Relaxed point defects in BaHgS2 (I4/mcm)

Each is one defect in a periodic cell, named by the atoms that it adds and removes. Nearby atoms may have rearranged, and its site needn't be the most stable one. Unless it was free, the lattice is the bulk crystal's, which may come from another functional.

One Hg vacancy (Ba16Hg15S32), relaxed in r2SCAN+rVV10:
63
Lattice="7.5299 -7.5299 7.9524 15.0599 0 15.9048 -15.0599 15.0599 0" pbc="T T T"
Ba 0.13 0.098 1.977
Ba -3.667 3.895 1.977
S 2.122 -1.642 3.976
Hg 3.765 0 3.976
S 1.645 2.12 4.032
S -1.646 5.411 4.032
S -5.407 5.888 3.976
Hg -3.765 7.53 3.976
Hg -7.53 11.295 4.02
Ba 3.863 -3.635 5.976
Ba -7.4 7.628 5.976
S 6.766 -4.528 7.952
S 5.306 -1.541 7.952
Hg 3.673 0.093 7.952
S 2.034 1.732 7.952
S -1.673 2.092 7.952
Hg 0 3.765 7.952
S 1.673 5.438 7.952
S -2.034 5.799 7.952
Hg -3.673 7.438 7.952
S -5.306 9.071 7.952
S -6.766 12.059 7.952
Ba 7.4 -0.097 9.929
Ba -3.863 11.166 9.929
Ba 3.774 3.812 9.951
Ba 0.047 7.539 9.951
S 9.651 -1.644 11.809
Hg 7.53 -3.765 11.884
Hg 11.295 0 11.929
S 5.407 1.643 11.929
S 1.645 2.12 11.873
S 9.175 2.121 11.929
Hg 7.53 3.765 11.929
S -1.646 5.411 11.873
S 5.885 5.41 11.929
Hg 3.765 7.53 11.929
S -2.123 9.173 11.929
S 1.645 9.651 11.929
Hg 0 11.295 11.929
S -1.645 12.94 11.929
S 2.121 5.886 12.049
Ba 11.303 -3.717 13.906
Ba 7.577 0.009 13.906
Ba 3.667 3.636 13.928
Ba -0.13 7.433 13.928
S 13.364 -5.349 15.905
Hg 15.06 -3.765 15.905
S 13.075 -1.476 15.905
Hg 11.443 0.149 15.905
S 9.818 1.781 15.905
S 5.946 2.069 15.905
Hg 7.53 3.765 15.905
S 9.114 5.461 15.905
S 5.242 5.75 15.905
Hg 3.617 7.382 15.905
S 1.985 9.007 15.905
S 1.696 12.879 15.905
Ba 7.483 7.522 17.904
Ba 3.756 11.248 17.904
S 12.939 1.644 19.761
S 5.409 9.174 20.001
Ba 15.013 -0.008 21.858
Ba 11.286 3.718 21.858
